Relaxed structures from a DFT study of interstitial Na at the I3 (T2) stacking fault on (0001) in Ge (P63/mmc)

They can include metastable forms, forms that only their symmetry keeps from distorting, and reference structures, such as a clean host or a free molecule. Many lattices were held, and may come from another functional. Learned potentials proposed many of the starting structures, and made any amorphous part.

A periodic cell with the fault and a point defect at one site (192 Ge and 1 Na atoms, charge +1), relaxed in r2SCAN:
193
Lattice="11.9986 -6.9274 0 0 13.8548 0 0 0 26.3789" pbc="T T T"
Ge 11.995 -6.924 0.013
Ge 5.998 -3.46 0.013
Ge 9.997 -3.46 0.016
Ge 3.997 0.004 0.016
Ge 7.998 0.004 0.013
Ge 11.997 0.004 0.015
Ge 1.998 3.469 0.013
Ge 5.997 3.469 0.013
Ge 9.997 3.468 0.016
Ge 3.998 6.932 0.016
Ge 7.997 6.932 0.016
Ge 1.997 10.394 0.013
Ge 11.992 -6.924 2.481
Ge 6.001 -3.462 2.481
Ge 9.998 -3.459 2.485
Ge 3.998 0.005 2.487
Ge 8.002 0.003 2.482
Ge 1.997 3.473 2.482
Ge 5.999 3.473 2.482
Ge 9.998 3.468 2.485
Ge -0.001 6.932 2.485
Ge 3.998 6.932 2.485
Ge 7.998 6.932 2.485
Ge 1.995 10.392 2.481
Ge 9.995 -5.768 3.313
Ge 7.997 -2.305 3.311
Ge 11.995 -2.304 3.313
Ge 1.991 1.162 3.301
Ge 6.003 1.162 3.301
Ge 9.998 1.159 3.313
Ge 3.997 4.623 3.311
Ge 7.999 4.623 3.314
Ge 11.996 4.623 3.311
Ge 1.998 8.084 3.313
Ge 5.997 8.084 3.313
Ge 3.998 11.543 3.301
Ge 9.994 -5.767 5.784
Ge 8.001 -2.306 5.781
Ge 11.994 -2.302 5.784
Ge 1.976 1.173 5.769
Ge 6.02 1.172 5.768
Ge 10.001 1.161 5.784
Ge 3.998 4.627 5.78
Ge 8 4.625 5.784
Ge 11.994 4.621 5.781
Ge 1.998 8.083 5.784
Ge 5.999 8.083 5.784
Ge 3.998 11.525 5.768
Ge 3.999 0.005 6.506
Ge 6.006 -3.462 6.612
Ge 9.999 -3.459 6.617
Ge 8.006 0.001 6.611
Ge 1.999 3.478 6.611
Ge 5.999 3.477 6.611
Ge 9.998 3.469 6.617
Ge 0 6.933 6.617
Ge 3.999 6.934 6.617
Ge 7.999 6.933 6.617
Ge 11.991 6.929 6.611
Ge 1.992 10.392 6.612
Ge 4 0.007 8.948
Ge 6.013 -3.472 9.084
Ge 9.996 -3.456 9.09
Ge 8.021 0.001 9.084
Ge 1.994 3.49 9.084
Ge 6.005 3.491 9.084
Ge 10.001 3.471 9.09
Ge 0.001 6.934 9.091
Ge 4 6.931 9.09
Ge 8 6.934 9.091
Ge 11.979 6.928 9.084
Ge 1.985 10.383 9.084
Ge 9.991 -5.762 9.922
Ge 7.998 -2.304 9.924
Ge 11.989 -2.299 9.922
Ge 1.961 1.183 9.895
Ge 6.04 1.184 9.894
Ge 10.007 1.165 9.922
Ge 3.999 4.625 9.924
Ge 8.007 4.629 9.922
Ge 2 8.078 9.922
Ge 5.998 8.079 9.921
Ge 3.999 11.509 9.895
Ge -0.001 11.551 9.924
Na 4.008 0.017 11.554
Ge 8.016 -2.311 12.377
Ge 11.991 -2.278 12.374
Ge 1.879 1.234 12.428
Ge 6.127 1.235 12.429
Ge 10.026 1.158 12.374
Ge 4.001 4.645 12.377
Ge 11.985 4.617 12.377
Ge 8.01 4.65 12.374
Ge 1.986 8.07 12.374
Ge 6.017 8.07 12.373
Ge 9.975 8.085 12.373
Ge 4.002 11.416 12.427
Ge 7.991 -4.613 13.22
Ge 6.035 -1.165 13.24
Ge 9.996 -1.139 13.22
Ge 4.001 2.356 13.241
Ge 1.994 5.773 13.22
Ge 6.005 5.774 13.22
Ge 10.003 5.788 13.22
Ge 0.01 9.242 13.219
Ge 1.968 12.69 13.238
Ge 11.905 -4.557 13.254
Ge 8.096 2.372 13.255
Ge 4.001 9.139 13.252
Ge 7.996 -4.612 15.696
Ge 11.987 -4.606 15.723
Ge 1.993 -1.152 15.71
Ge 6.005 -1.152 15.711
Ge 9.997 -1.146 15.696
Ge 3.999 2.323 15.712
Ge 8.011 2.322 15.724
Ge 1.998 5.777 15.696
Ge 6 5.777 15.696
Ge 9.999 5.781 15.696
Ge 0.002 9.243 15.696
Ge 3.999 9.23 15.722
Ge 9.99 -5.769 16.531
Ge 4 -2.305 16.521
Ge 8.005 -2.306 16.529
Ge 11.997 -2.294 16.531
Ge 1.998 1.162 16.522
Ge 6.002 1.162 16.522
Ge 10.008 1.158 16.531
Ge 4 4.632 16.529
Ge 8.001 4.634 16.532
Ge 11.993 4.622 16.528
Ge 1.994 8.083 16.53
Ge 6.006 8.082 16.531
Ge 9.994 -5.769 18.98
Ge 3.998 -2.307 18.974
Ge 7.999 -2.306 18.979
Ge 11.996 -2.302 18.98
Ge 1.996 1.16 18.974
Ge 5.999 1.16 18.974
Ge 10 1.158 18.981
Ge 3.998 4.625 18.979
Ge 7.998 4.626 18.981
Ge 11.995 4.622 18.978
Ge 1.996 8.084 18.98
Ge 6 8.084 18.98
Ge 11.996 -6.923 19.799
Ge 5.999 -3.46 19.799
Ge 9.998 -3.46 19.801
Ge 3.998 0.005 19.794
Ge 7.999 0.005 19.798
Ge 1.998 3.469 19.799
Ge 5.998 3.469 19.799
Ge 9.997 3.468 19.801
Ge -0.001 6.932 19.807
Ge 3.998 6.933 19.801
Ge 7.998 6.932 19.807
Ge 1.998 10.395 19.798
Ge 5.998 -3.459 22.271
Ge 9.998 -3.459 22.272
Ge -0.001 0.005 22.271
Ge 3.998 0.005 22.268
Ge 7.997 0.005 22.271
Ge 11.997 0.004 22.276
Ge 1.998 3.468 22.271
Ge 5.998 3.468 22.272
Ge 9.998 3.468 22.272
Ge 3.998 6.932 22.272
Ge 7.998 6.932 22.276
Ge 1.999 10.396 22.27
Ge 9.997 -5.769 23.099
Ge 3.997 -2.304 23.097
Ge 7.997 -2.305 23.097
Ge 11.996 -2.306 23.099
Ge 1.998 1.158 23.097
Ge 5.996 1.158 23.098
Ge 9.996 1.159 23.099
Ge 3.997 4.622 23.097
Ge 7.997 4.622 23.099
Ge 11.996 4.622 23.097
Ge 1.998 8.086 23.099
Ge 5.997 8.086 23.099
Ge 9.995 -5.769 25.567
Ge 3.996 -2.305 25.567
Ge 7.997 -2.306 25.566
Ge 11.995 -2.305 25.568
Ge 1.997 1.158 25.568
Ge 5.996 1.158 25.568
Ge 9.996 1.158 25.568
Ge 3.996 4.623 25.566
Ge 7.997 4.622 25.568
Ge 11.995 4.621 25.566
Ge 1.997 8.085 25.567
Ge 5.997 8.085 25.568

A periodic cell with the fault and a point defect at one site (192 Ge and 1 Na atoms, charge +1), relaxed in r2SCAN:
193
Lattice="11.9986 -6.9274 0 0 13.8548 0 0 0 26.3789" pbc="T T T"
Ge 6.002 -3.466 0.027
Ge 9.998 -3.463 0.023
Ge 3.999 0.001 0.021
Ge 8.002 0 0.027
Ge 1.998 3.469 0.027
Ge 6 3.47 0.027
Ge 9.998 3.465 0.024
Ge -0.001 6.928 0.023
Ge 3.998 6.929 0.023
Ge 7.998 6.929 0.023
Ge 11.993 6.927 0.027
Ge 1.996 10.389 0.027
Ge 11.996 -6.927 2.495
Ge 5.999 -3.463 2.495
Ge 9.998 -3.463 2.492
Ge 3.998 0.001 2.492
Ge 7.999 0 2.496
Ge 11.997 0.001 2.492
Ge 1.999 3.466 2.495
Ge 5.998 3.466 2.496
Ge 9.997 3.464 2.493
Ge 3.998 6.929 2.493
Ge 7.998 6.928 2.492
Ge 1.998 10.391 2.495
Ge 9.996 -5.772 3.319
Ge 3.997 -2.309 3.32
Ge 7.998 -2.309 3.321
Ge 11.996 -2.309 3.319
Ge 1.998 1.155 3.319
Ge 5.997 1.155 3.32
Ge 9.997 1.155 3.32
Ge 3.997 4.62 3.321
Ge 7.997 4.619 3.32
Ge 11.996 4.618 3.321
Ge 1.998 8.082 3.319
Ge 5.997 8.082 3.319
Ge 9.998 -5.772 5.788
Ge 3.998 -2.308 5.79
Ge 7.998 -2.309 5.79
Ge 11.997 -2.31 5.788
Ge 1.999 1.154 5.79
Ge 5.997 1.154 5.79
Ge 9.997 1.155 5.788
Ge 3.998 4.618 5.79
Ge 7.998 4.618 5.788
Ge 11.997 4.618 5.79
Ge 1.999 8.082 5.788
Ge 5.997 8.082 5.788
Ge 5.999 -3.463 6.616
Ge 9.999 -3.463 6.615
Ge 0 0.001 6.616
Ge 3.999 0.001 6.62
Ge 7.999 0.001 6.616
Ge 1.999 3.464 6.616
Ge 5.999 3.464 6.616
Ge 9.998 3.464 6.615
Ge 0 6.928 6.611
Ge 3.999 6.928 6.615
Ge 7.999 6.928 6.611
Ge 2 10.392 6.616
Ge 6 -3.465 9.088
Ge 9.999 -3.465 9.085
Ge -0.001 0 9.088
Ge 3.999 0 9.093
Ge 7.999 0 9.089
Ge 1.999 3.464 9.089
Ge 5.999 3.464 9.088
Ge 9.998 3.463 9.086
Ge -0.001 6.927 9.08
Ge 3.999 6.928 9.085
Ge 7.999 6.927 9.08
Ge 1.998 10.39 9.088
Ge 8 -2.311 9.909
Ge 11.996 -2.307 9.907
Ge 1.997 1.155 9.914
Ge 6 1.155 9.913
Ge 10.001 1.153 9.907
Ge 3.998 4.62 9.909
Ge 7.998 4.621 9.906
Ge 11.996 4.617 9.909
Ge 1.996 8.079 9.906
Ge 6 8.079 9.906
Ge 9.995 8.08 9.906
Ge 3.998 11.543 9.913
Ge 8.006 -2.313 12.358
Ge 1.999 1.156 12.366
Ge 6.003 1.156 12.366
Ge 10.008 1.152 12.356
Ge -0.001 4.627 12.356
Ge 4.001 4.625 12.359
Ge 8.002 4.627 12.356
Ge 11.994 4.615 12.358
Ge 1.994 8.076 12.356
Ge 6.007 8.076 12.355
Ge 9.992 8.079 12.356
Ge 4.001 11.543 12.365
Ge 11.988 -4.612 13.165
Ge 6.006 -1.159 13.176
Ge 9.998 -1.153 13.191
Ge 4 2.315 13.177
Ge 8.011 2.315 13.164
Ge 1.999 5.77 13.191
Ge 6.001 5.771 13.191
Ge 10 5.774 13.191
Ge 0.003 9.236 13.191
Ge 4 9.222 13.163
Ge 7.997 9.236 13.191
Ge 1.994 12.696 13.177
Ge 11.908 -4.567 15.634
Ge 6.033 -1.177 15.647
Ge 4.001 2.344 15.648
Ge 8.094 2.361 15.633
Ge 4.001 9.123 15.632
Ge 1.967 12.677 15.648
Ge 9.997 -1.148 15.667
Ge 1.994 5.763 15.667
Ge 6.006 5.763 15.667
Ge 10.002 5.78 15.667
Ge 0.01 9.233 15.667
Ge 7.991 9.233 15.667
Ge 8.016 -2.319 16.51
Ge 11.991 -2.288 16.513
Ge 10.026 1.149 16.513
Ge 1.881 1.221 16.46
Ge 6.124 1.224 16.46
Ge 4.001 4.634 16.51
Ge 8.01 4.641 16.514
Ge 11.983 4.608 16.511
Ge 1.985 8.06 16.513
Ge 6.018 8.06 16.514
Ge 9.976 8.077 16.514
Ge 4.001 11.397 16.459
Na 4.007 -0.011 17.33
Ge 9.991 -5.769 18.966
Ge 7.999 -2.31 18.963
Ge 11.99 -2.306 18.965
Ge 1.963 1.175 18.992
Ge 6.038 1.176 18.993
Ge 10.007 1.159 18.966
Ge 3.999 4.618 18.963
Ge 8.007 4.621 18.966
Ge 2 8.071 18.965
Ge 5.999 8.071 18.966
Ge -0.001 11.545 18.963
Ge 3.999 11.497 18.993
Ge 9.997 -3.463 19.797
Ge 8.02 -0.006 19.804
Ge 1.995 3.483 19.803
Ge 6.005 3.483 19.804
Ge 10.002 3.465 19.797
Ge 0.001 6.926 19.797
Ge 4 6.924 19.797
Ge 8 6.926 19.796
Ge 11.98 6.922 19.803
Ge 1.985 10.375 19.803
Ge 6.015 10.375 19.804
Ge 4.001 -0.002 19.937
Ge 6.006 -3.467 22.276
Ge 10 -3.464 22.271
Ge 8.006 -0.003 22.276
Ge 2 3.472 22.275
Ge 5.999 3.472 22.277
Ge 9.998 3.464 22.271
Ge 0 6.928 22.27
Ge 3.999 6.929 22.271
Ge 7.999 6.928 22.27
Ge 11.992 6.924 22.276
Ge 1.993 10.388 22.276
Ge 4 0 22.38
Ge 8.001 -2.311 23.107
Ge 11.995 -2.307 23.103
Ge 1.977 1.167 23.118
Ge 6.02 1.167 23.119
Ge 10.001 1.156 23.104
Ge 3.998 4.622 23.107
Ge 8.001 4.621 23.104
Ge 11.994 4.617 23.107
Ge 1.998 8.079 23.104
Ge 5.999 8.079 23.103
Ge 9.994 8.083 23.103
Ge 3.998 11.52 23.119
Ge 9.995 -5.771 25.573
Ge 7.998 -2.309 25.576
Ge 11.995 -2.308 25.574
Ge 1.992 1.158 25.586
Ge 6.004 1.159 25.587
Ge 9.999 1.156 25.574
Ge 3.998 4.619 25.576
Ge 7.999 4.62 25.574
Ge 11.996 4.619 25.576
Ge 1.998 8.081 25.574
Ge 5.998 8.081 25.574
Ge 3.998 11.539 25.586

A periodic cell with the fault and a point defect at one site (192 Ge and 1 Na atoms, charge +1), relaxed in r2SCAN:
193
Lattice="11.9986 -6.9274 0 0 13.8548 0 0 0 26.3789" pbc="T T T"
Ge 6 -3.463 0.041
Ge 10 -3.463 0.04
Ge 0 0 0.036
Ge 4.001 0 0.034
Ge 8.002 0 0.036
Ge 2 3.465 0.034
Ge 6.001 3.465 0.035
Ge 10 3.464 0.04
Ge 0.001 6.928 0.041
Ge 4.001 6.929 0.036
Ge 8 6.928 0.04
Ge 2.001 10.392 0.04
Ge 5.999 -3.464 2.509
Ge 9.999 -3.464 2.508
Ge 0 0 2.506
Ge 4 0 2.504
Ge 7.999 0 2.505
Ge 2 3.463 2.504
Ge 5.999 3.463 2.505
Ge 9.999 3.463 2.508
Ge 0 6.927 2.509
Ge 4 6.927 2.506
Ge 7.999 6.927 2.508
Ge 2 10.391 2.508
Ge 3.999 -2.309 3.333
Ge 7.999 -2.31 3.333
Ge 1.999 1.154 3.331
Ge 5.998 1.153 3.332
Ge 9.998 1.154 3.333
Ge 0 4.617 3.333
Ge 3.998 4.617 3.332
Ge 7.998 4.617 3.333
Ge 1.999 8.081 3.333
Ge 5.998 8.081 3.333
Ge 9.998 8.081 3.332
Ge -0.001 11.545 3.332
Ge 7.998 -2.311 5.801
Ge 11.997 -2.311 5.803
Ge 1.998 1.153 5.801
Ge 5.998 1.153 5.802
Ge 9.999 1.153 5.801
Ge 3.998 4.617 5.802
Ge 7.997 4.617 5.803
Ge 11.996 4.616 5.801
Ge 1.998 8.082 5.801
Ge 5.998 8.081 5.802
Ge 9.996 8.08 5.801
Ge 3.998 11.544 5.803
Ge 5.999 -3.464 6.628
Ge 9.999 -3.465 6.629
Ge 3.999 -0.001 6.629
Ge 8.001 -0.002 6.626
Ge 1.999 3.463 6.629
Ge 5.999 3.463 6.628
Ge 9.998 3.462 6.629
Ge 0.001 6.927 6.629
Ge 3.999 6.929 6.626
Ge 7.998 6.927 6.629
Ge 11.996 6.925 6.625
Ge 1.999 10.391 6.629
Ge 5.999 -3.465 9.101
Ge 9.997 -3.466 9.101
Ge 3.998 -0.003 9.101
Ge 8.004 -0.005 9.096
Ge 1.997 3.463 9.101
Ge 6 3.463 9.101
Ge 9.998 3.461 9.101
Ge 0 6.927 9.101
Ge 3.998 6.933 9.096
Ge 7.997 6.927 9.101
Ge 11.992 6.923 9.095
Ge 1.998 10.39 9.101
Ge 7.998 -2.312 9.925
Ge 11.995 -2.31 9.924
Ge 1.991 1.149 9.913
Ge 6.004 1.149 9.913
Ge 9.998 1.152 9.925
Ge 3.997 4.624 9.913
Ge 7.999 4.617 9.924
Ge 11.996 4.616 9.925
Ge 1.998 8.082 9.925
Ge 5.998 8.082 9.925
Ge 9.996 8.08 9.925
Ge 3.998 11.542 9.923
Ge 8.002 -2.312 12.377
Ge 11.995 -2.308 12.374
Ge 1.978 1.142 12.362
Ge 6.022 1.141 12.361
Ge 10.002 1.153 12.377
Ge 3.999 4.644 12.361
Ge 8.002 4.62 12.374
Ge 11.995 4.616 12.377
Ge 1.999 8.085 12.377
Ge 6 8.085 12.377
Ge 9.996 8.08 12.377
Ge 3.999 11.541 12.374
Ge 3.999 2.309 13.095
Ge 7.999 -4.619 13.206
Ge 11.991 -4.615 13.2
Ge 5.998 -1.164 13.2
Ge 9.997 -1.155 13.206
Ge 8.005 2.312 13.2
Ge 1.992 5.776 13.201
Ge 6.005 5.776 13.2
Ge 9.999 5.772 13.206
Ge -0.001 9.236 13.206
Ge 3.999 9.234 13.206
Ge 1.999 12.691 13.2
Ge 4 2.31 15.54
Ge 7.999 -4.618 15.683
Ge 11.979 -4.614 15.676
Ge 6.004 -1.175 15.676
Ge 10.001 -1.156 15.682
Ge 8.02 2.314 15.676
Ge 1.985 5.787 15.676
Ge 6.014 5.788 15.676
Ge 9.996 5.771 15.683
Ge 0 9.236 15.683
Ge 3.999 9.239 15.682
Ge 1.994 12.68 15.676
Ge 4 -2.31 16.516
Ge 8.008 -2.313 16.514
Ge 1.963 1.133 16.487
Ge 6.04 1.132 16.488
Ge 10.008 1.15 16.514
Ge 0 4.618 16.517
Ge 8 4.618 16.517
Ge 11.991 4.614 16.514
Ge 4 4.665 16.488
Ge 2.001 8.091 16.514
Ge 6 8.092 16.514
Ge 9.992 8.077 16.514
Na 4.007 2.314 18.145
Ge 8.008 -2.333 18.966
Ge 11.984 -2.301 18.969
Ge 1.881 1.086 19.02
Ge 6.124 1.084 19.022
Ge 10.025 1.159 18.966
Ge 8.015 4.627 18.97
Ge 11.99 4.595 18.966
Ge 4 4.761 19.022
Ge 1.984 8.102 18.966
Ge 6.016 8.102 18.966
Ge 9.975 8.086 18.966
Ge 4 11.528 18.969
Ge 6.006 -3.456 19.812
Ge 10.003 -3.472 19.813
Ge 8.095 -0.054 19.846
Ge 4.002 -0.038 19.832
Ge 1.969 3.484 19.832
Ge 6.034 3.484 19.834
Ge 9.997 3.456 19.812
Ge 0.01 6.929 19.812
Ge 7.991 6.929 19.812
Ge 11.909 6.875 19.845
Ge 4.001 7.038 19.847
Ge 1.994 10.399 19.812
Ge 6.002 -3.462 22.285
Ge 10.001 -3.465 22.286
Ge 4.001 -0.006 22.3
Ge 8.011 -0.006 22.312
Ge 1.995 3.468 22.3
Ge 6.007 3.468 22.301
Ge 10 3.463 22.286
Ge 0.003 6.929 22.285
Ge 4.001 6.941 22.312
Ge 7.999 6.929 22.286
Ge 11.99 6.923 22.31
Ge 2 10.393 22.286
Ge 8.001 -2.318 23.124
Ge 11.993 -2.305 23.121
Ge 1.998 1.154 23.115
Ge 6.001 1.154 23.115
Ge 10.007 1.157 23.124
Ge 4 4.62 23.115
Ge 8.006 4.622 23.122
Ge 11.997 4.611 23.124
Ge 1.993 8.088 23.124
Ge 6.006 8.088 23.124
Ge 9.992 8.084 23.124
Ge 4 11.538 23.121
Ge 9.997 -5.772 25.592
Ge 7.999 -2.312 25.593
Ge 11.997 -2.308 25.591
Ge 1.998 1.154 25.587
Ge 6.001 1.154 25.587
Ge 10.002 1.155 25.593
Ge 4 4.62 25.587
Ge 8.001 4.619 25.591
Ge 1.998 8.083 25.593
Ge 6.002 8.084 25.593
Ge 0 11.543 25.592
Ge 4 11.543 25.59
